Relaxed structures: amorphous Zr83Nb17 oxide

A learned potential made each cell by melting and quenching, and DFT then relaxed it at 0 K.

A cell of the glass, with its volume free (Nb6O69Zr27), relaxed in r2SCAN+rVV10:
102
Lattice="10.7418 0 0 0 10.7418 0 0 0 10.7418" pbc="T T T"
Zr 7.857 4.317 0.096
O 3.288 4.353 0.091
O 3.944 6.698 0.079
O 5.11 0.941 0.226
O 1.173 7.074 0.313
O 0.823 4.766 0.427
O 6.174 5.537 0.58
O 8.886 8.184 0.558
O 2.916 9.245 0.589
O 1.711 2.095 0.661
Nb 0.152 3.009 0.934
O 9.521 1.509 1.017
Zr 10.118 6.448 1.158
O 5.384 9.211 1.282
Nb 9.247 10.09 1.344
Nb 6.31 1.893 1.428
Zr 6.964 7.684 1.454
O 4.594 3.009 1.646
Zr 4.357 5.247 1.701
O 0.074 8.82 1.692
O 9.587 4.447 1.815
O 7.232 3.425 1.864
O 7.589 0.646 2.203
Zr 3.676 8.458 2.34
O 8.262 6.414 2.473
O 2.816 6.478 2.458
O 5.329 7.095 2.629
O 7.853 9.087 2.643
O 0.211 2.552 2.814
O 10.032 10.64 3.071
O 5.666 1.47 3.35
Zr 9.031 1.796 3.373
O 0.064 6.815 3.41
O 2.666 4.084 3.622
O 5.289 4.738 3.604
O 2.107 9.119 3.705
O 4.479 9.806 3.655
Zr 0.163 8.885 3.794
Zr 9.167 5.2 3.901
Zr 6.503 10.256 3.856
Zr 4.401 2.926 3.953
O 8.448 3.448 4.238
O 2.86 1.527 4.257
Zr 1.929 5.984 4.302
Zr 1.223 2.779 4.551
Zr 5.72 6.52 4.641
O 0.305 4.644 4.735
O 8.009 0.583 4.8
O 3.745 6.879 4.838
O 6.41 8.45 4.998
O 10.298 1.729 5.143
O 7.688 5.86 5.239
Zr 3.228 10.414 5.212
O 9.844 9.215 5.572
O 5.685 0.075 5.822
O 4.384 3.09 6.03
O 1.355 7.389 5.957
O 1.333 10.438 6.132
O 2.697 5.123 6.227
Zr 9.291 0.454 6.349
O 3.857 8.861 6.388
O 1.542 2.86 6.624
O 6.729 3.42 6.614
O 5.509 6.257 6.744
O 3.588 0.89 6.922
Nb 7.364 5.021 7.012
Zr 3.29 6.984 7.035
Zr 5.842 8.96 6.984
O 9.201 4.614 7.247
Zr 0.295 8.601 7.191
Zr 5.732 1.555 7.308
Nb 3.229 3.719 7.434
O 7.834 1.341 7.662
O 7.378 7.783 7.735
Zr 1.884 0.808 7.913
O 10.482 1.485 7.984
Zr 10.722 3.582 7.999
O 9.226 9.976 8.021
O 5.778 10.482 8.445
O 1.232 4.984 8.543
O 3.78 5.364 8.505
O 1.304 9.732 8.507
O 4.665 2.774 8.639
O 4.656 8.102 8.578
O 2.143 7.394 8.751
O 2.177 2.7 8.869
O 6.92 4.993 8.909
O 10.295 7.804 8.889
Zr 8.448 8.525 9.257
Zr 5.48 6.405 9.419
Zr 8.873 1.114 9.494
O 3.15 0.38 9.565
O 9.8 3.168 9.86
Nb 2.188 5.8 10.004
Zr 4.712 9.78 10.149
O 6.576 7.949 10.205
O 7.282 2.334 10.347
O 8.967 5.894 10.39
Zr 1.152 8.964 10.354
Zr 3.548 2.266 10.455
O 7.917 10.334 10.463
O 10.408 10.38 10.469

A cell of the glass, with its volume free (Nb6O69Zr27), relaxed in r2SCAN+rVV10:
102
Lattice="10.8862 0 0 0 10.8862 0 0 0 10.8862" pbc="T T T"
O 10.311 3.687 0.03
Zr 6.81 2.085 0.057
O 9.655 7.183 0.137
O 1.433 5.953 0.381
Zr 3.056 1.617 0.618
O 4.204 6.074 0.642
O 4.547 8.795 0.558
O 9.436 10.779 0.588
O 4.986 2.652 0.94
O 7.205 6.423 0.872
O 2.403 10.48 0.89
O 8.572 2.243 1.115
Zr 1.037 4.086 1.183
O 7.94 8.888 1.287
O 6.632 0.821 1.818
O 1.765 2.251 1.934
O 8.883 5.028 1.863
Zr 2.987 6.581 2.247
Zr 8.616 7.157 2.297
O 4.014 0.773 2.445
Zr 8.272 10.647 2.355
O 2.223 4.856 2.733
O 10.558 6.89 2.696
Nb 5.258 2.197 2.856
Zr 9.003 3.32 2.902
O 2.174 8.317 2.898
O 0.074 3.584 3.019
Zr 2.428 10.373 2.977
O 6.836 3.282 3.36
O 4.445 6.52 3.546
O 9.139 8.899 3.499
O 0.453 10.14 3.451
O 9.255 1.164 3.577
O 3.969 3.147 3.676
O 7.266 7.066 3.952
Zr 1.868 3.153 4.071
Zr 0.265 8.107 4.096
O 6.927 9.989 4.1
O 1.881 1.106 4.314
O 3.819 9.918 4.579
O 5.836 1.442 4.781
Zr 10.767 0.598 4.896
O 8.836 3.845 4.884
O 1.336 6.547 4.898
Zr 5.661 6.574 5.052
Nb 5.478 10.507 5.24
Zr 8.156 8.676 5.295
O 0.239 2.631 5.439
Zr 7.067 3.167 5.494
O 9.733 7.411 5.609
O 2.463 4.264 5.741
O 5.3 8.46 5.925
O 1.363 9.091 5.886
O 9.616 10.018 5.872
O 5.921 4.784 6.048
O 8.644 1.79 6.412
Nb 1.828 5.807 6.49
O 7.287 7.07 6.558
O 10.768 5.023 6.655
O 3.331 7.019 6.653
Zr 3.228 9.047 6.672
O 4.48 0.172 6.831
Nb 9.988 3.318 6.77
O 6.988 10.038 6.825
O 0.47 0.476 6.94
O 8.318 4.346 7.317
O 6.374 2.471 7.364
Zr 9.262 6.397 7.412
O 2.697 2.23 7.524
Zr 10.809 9.345 7.512
O 0.489 7.322 7.713
Zr 7.826 0.784 7.966
Zr 6.358 8.281 7.961
O 8.956 8.364 8.111
Zr 4.611 1.777 8.156
O 10.778 2.507 8.303
Zr 6.425 4.705 8.324
O 2.002 10.014 8.267
Nb 1.526 1.142 8.363
O 4.494 8.985 8.469
O 1.899 5.448 8.551
O 4.603 3.792 8.842
O 9.429 10.762 8.854
O 7.703 6.205 8.982
O 5.219 6.385 9.015
O 10.174 5.627 9.181
O 6.142 0.901 9.392
O 8.325 2.121 9.411
O 3.461 0.783 9.577
Nb 0.629 6.958 9.737
O 0.14 8.834 9.726
Zr 3.387 5.223 9.809
O 2.498 7.622 9.806
O 6.947 8.793 9.783
Zr 3.214 9.46 10.115
O 1.068 1.295 10.235
O 6.996 4.055 10.225
Zr 8.984 9.064 10.319
Zr 9.95 1.67 10.445
Zr 8.706 5.246 10.662
O 2.608 3.568 10.76
Zr 5.748 7.334 10.872

A cell of the glass, with its volume free (Nb6O67Zr26), relaxed in r2SCAN+rVV10:
99
Lattice="10.9787 0 0 0 10.9787 0 0 0 10.9787" pbc="T T T"
O 5.23 8.82 0.038
O 5.7 3.371 0.085
O 10.893 5.993 0.156
Nb 3.28 8.215 0.249
O 10.043 0.606 0.404
O 1.723 2.922 0.437
O 9.996 3.203 0.414
O 4.353 6.657 0.547
O 1.357 8.547 0.597
Zr 3.092 1.177 1
O 5.218 0.975 1.074
O 7.717 9.988 1.127
Zr 9.362 5.11 1.178
O 2.438 5.289 1.245
Nb 5.914 10.106 1.207
Zr 0.36 10.199 1.167
O 3.413 10.069 1.376
Zr 8.805 1.916 1.53
O 5.824 5.213 1.817
O 7.886 3.73 1.961
Zr 5.798 2.892 2.122
O 1.482 0.801 2.336
O 3.634 2.72 2.263
Zr 1.684 3.816 2.343
O 8.44 6.349 2.338
O 3.122 7.797 2.4
Zr 4.079 6.018 2.581
O 7.101 1.376 2.734
O 5.497 9.169 2.743
O 10.719 4.462 2.795
O 10.283 9.769 2.914
Nb 3.601 9.38 3.417
O 9.57 1.851 3.504
Zr 7.121 5.61 3.583
O 3.943 0.299 3.758
O 5.637 3.874 3.849
O 2.966 4.831 3.775
O 1.763 9.697 3.996
O 1.265 2.831 4.126
O 5.366 6.688 4.082
Zr 2.057 1.02 4.37
Zr 7.893 0.93 4.593
Zr 10.297 3.492 4.652
O 7.864 7.31 4.678
Nb 10.789 9.66 4.688
O 6.702 10.281 4.718
O 8.467 4.75 4.942
O 4.325 9.167 5.12
Zr 4.046 3.813 5.247
O 10.533 8.031 5.484
Zr 6.228 8.258 5.54
O 9.37 10.669 5.513
O 6.354 1.784 5.574
O 3.512 1.886 5.608
O 0.773 0.165 5.712
Zr 5.089 0.212 5.769
O 10.843 5.177 5.925
O 8.871 2.322 6.006
Zr 9.214 6.487 6.012
O 5.797 4.525 6.252
O 0.359 2.81 6.436
O 3.315 4.857 6.729
Zr 7.394 3.565 7.032
O 7.395 6.954 7.03
O 4.845 7.604 7.045
O 6.316 9.716 7.026
Zr 10.263 1.044 7.082
O 4.108 10.86 7.519
O 9.026 4.934 7.647
Nb 10.937 4.223 7.719
Zr 4.876 5.704 7.689
O 6.569 2.215 8.14
O 9.179 0.101 8.445
O 0.871 0.773 8.371
O 9.681 7.292 8.51
O 9.948 2.703 8.584
O 6.659 4.876 8.642
O 0.771 5.719 8.633
Zr 5.452 9.012 8.704
Zr 2.705 0.158 8.86
Nb 7.901 6.745 8.893
O 1.332 3.392 8.996
O 5.751 6.979 9.286
O 7.573 8.589 9.335
O 4.036 4.875 9.494
O 3.355 9.311 9.526
O 6.261 10.673 9.773
O 3.785 1.44 9.938
Zr 5.924 1.69 9.888
O 2.328 7.037 9.955
Zr 0.243 7.481 9.956
Zr 2.159 4.912 10.144
Zr 8.462 10.372 10.111
Zr 0.23 2.028 10.152
O 7.931 5.825 10.64
O 10.143 9.157 10.617
O 1.553 0.333 10.746
Zr 5.797 5.374 10.691
O 7.72 1.44 10.836

A cell of the glass, with its volume free (Nb6O69Zr27), relaxed in r2SCAN+rVV10:
102
Lattice="10.7644 0 0 0 10.7644 0 0 0 10.7644" pbc="T T T"
O 1.961 9.997 0.092
O 0.872 2.429 0.201
Zr 9.507 7.098 0.319
Zr 8.594 10.573 0.647
O 3.653 8.345 0.702
O 8.298 8.611 0.873
O 10.46 0.261 1.13
O 8.805 2.987 1.176
Zr 4.619 6.354 1.175
O 4.037 0.992 1.35
O 6.06 7.605 1.33
O 6.694 10.7 1.466
Zr 2.286 2.633 1.638
O 1.474 4.786 1.554
Nb 3.207 9.948 1.664
Nb 7.923 4.452 1.994
O 9.247 5.922 1.954
O 10.59 7.982 2.084
O 6.352 2.733 2.362
O 6.192 5.249 2.424
O 1.885 0.679 2.523
O 3.71 4.067 2.497
Nb 5.601 1.074 2.594
Zr 6.833 8.854 2.609
O 4.752 9.714 2.85
Zr 0.246 9.924 2.824
O 3.667 6.681 2.962
O 8.863 10.131 3.034
O 2.282 9.078 3.08
O 1.512 3.077 3.634
Zr 2.339 5.254 3.576
O 8.499 4.311 3.687
Nb 9.931 6.955 3.662
O 8.125 7.608 3.691
Zr 5.252 4.031 3.847
O 4.232 1.623 3.926
O 0.318 5.441 3.914
O 6.63 0.303 4.158
O 5.817 7.889 4.162
O 9.236 2.106 4.429
O 0.217 0.206 4.489
Zr 1.927 1.323 4.637
O 0.087 8.298 4.594
Zr 3.903 8.41 4.558
Zr 8.73 0.369 4.923
O 6.245 2.772 5.05
Zr 10.2 3.757 4.953
O 3.566 4.579 5.13
O 6.19 5.18 5.297
O 2.463 6.967 5.255
O 9.162 6.221 5.444
Zr 7.114 6.933 5.429
Zr 5.313 1.103 5.833
O 2.362 9.716 5.779
O 4.864 9.81 5.842
O 0.707 2.303 5.986
O 3.244 1.403 6.224
Zr 1.189 8.211 6.432
O 4.827 7.328 6.469
O 9.004 3.798 6.608
O 0.566 4.816 6.577
O 9.495 10.26 6.589
Zr 6.926 3.758 6.71
O 7.319 1.26 6.78
O 7.394 8.418 6.759
Zr 3.535 5.781 6.863
O 10.255 7.657 7.33
O 7.58 5.721 7.415
O 5.365 2.605 7.524
Zr 9.706 5.726 7.469
Zr 2.959 10.653 7.601
Zr 5.611 8.966 7.709
Zr 1.001 3.047 7.785
O 2.215 7.009 7.844
O 5.06 0.25 7.901
O 5.266 5.097 7.981
Zr 8.936 9.131 8.042
O 2.707 4.2 8.278
O 1.31 9.536 8.277
Nb 6.659 1.248 8.705
O 2.093 1.377 8.668
O 3.801 9.025 8.651
O 10.309 1.934 8.751
O 7.446 3.381 8.796
O 7.142 10.036 8.819
O 10.625 4.5 9.124
Nb 6.839 5.924 9.243
O 8.658 7.093 9.162
O 5.98 7.486 9.231
Zr 4.559 3.591 9.312
O 9.789 9.906 9.741
Zr 2.356 8.118 9.755
Zr 0.597 0.535 9.929
O 8.14 1.281 10.04
O 5.459 1.891 9.974
Zr 9.1 3.158 9.968
O 3.203 6.228 10.3
O 0.65 6.932 10.326
Zr 1.64 4.96 10.384
O 5.619 4.989 10.501
O 8.233 5.211 10.648
O 3.192 3.532 10.759

A cell of the glass, with its volume free (Nb6O69Zr27), relaxed in r2SCAN+rVV10:
102
Lattice="10.8481 0 0 0 10.8481 0 0 0 10.8481" pbc="T T T"
O 7.517 9.4 0.069
Zr 3.227 3.746 0.175
Zr 6.102 5.405 0.152
O 3.185 8.467 0.175
Zr 1.332 9.454 0.177
O 2.167 5.591 0.448
O 2.353 0.367 0.489
O 6.259 1.6 0.612
Zr 9.674 7.332 0.676
O 8.708 0.767 0.896
O 5.002 10.131 0.895
O 10.213 9.69 0.955
O 9.78 2.959 1.143
O 7.196 4.02 1.161
O 0.738 7.64 1.217
O 3.873 2.08 1.35
O 1.498 3.241 1.313
O 9.937 5.42 1.332
Nb 4.881 8.226 1.305
O 4.727 4.439 1.403
Zr 6.943 10.736 1.634
O 6.291 6.695 1.865
Zr 2.063 1.526 2.287
Zr 5.783 2.865 2.383
O 3.716 7.444 2.433
Zr 1.966 6.276 2.521
O 8.832 7.726 2.561
O 6.194 8.986 2.681
O 1.297 10.459 2.682
Zr 10.004 10.744 2.721
Zr 9.697 3.956 2.922
O 5.814 0.888 3.12
O 7.749 2.951 3.254
O 8.159 10.508 3.319
O 10.832 1.824 3.397
O 0.332 5.369 3.494
Nb 7.133 7.318 3.511
O 3.053 5.095 3.697
O 8.574 5.519 3.82
O 2.992 2.067 3.916
O 1.385 7.715 3.894
O 3.737 9.936 4.044
Zr 10.249 7.055 4.332
O 5.433 3.45 4.403
O 10.373 9.456 4.392
Zr 1.88 9.592 4.539
Zr 5.623 10.259 4.519
O 6.355 5.898 4.624
Zr 3.403 3.682 4.929
Zr 7.397 4.088 4.922
O 9.491 3.353 5.043
O 6.004 8.26 4.95
O 8.377 7.849 5.166
O 1.207 0.494 5.471
Nb 0.017 2.097 5.502
O 1.313 3.633 5.62
O 7.277 10.744 5.926
Zr 9.093 9.741 6.023
O 9.625 0.878 6.247
O 10.765 6.996 6.177
Zr 6.646 6.887 6.477
O 4.945 10.741 6.453
O 2.546 9.543 6.6
O 7.737 4.818 6.765
O 3.396 3.755 7.045
O 6.254 2.299 7.267
O 5.367 5.658 7.32
O 10.677 9.383 7.288
O 0.784 2.061 7.466
O 10.444 4.674 7.535
Nb 1.347 4.112 7.606
Zr 1.188 0.036 7.655
Nb 6.761 0.55 7.695
O 6.023 8.475 7.685
Nb 4.135 9.559 7.731
O 8.326 7.065 7.827
Zr 5.133 3.867 8.145
O 3.731 7.801 8.091
O 1.779 5.948 8.168
Zr 10.836 7.334 8.152
O 8.172 9.896 8.152
Zr 8.605 5.063 8.588
O 2.984 10.695 8.842
O 5.496 10.684 8.983
O 7.94 1.234 9.179
O 1.363 8.243 9.347
Zr 7.285 8.194 9.295
O 6.857 4.101 9.432
O 1.614 3.614 9.475
O 4.228 2.541 9.592
O 9.447 3.509 9.61
O 0.298 10.795 9.568
O 4.313 5.117 9.747
O 10.323 6.013 9.725
Zr 3.02 6.874 9.654
O 9.521 8.405 9.684
Zr 9.205 10.483 9.979
O 7.825 6.409 10.297
O 5.371 7.409 10.419
Zr 4.208 0.732 10.528
Zr 8.065 2.595 10.832
Zr 0.088 4.243 10.825
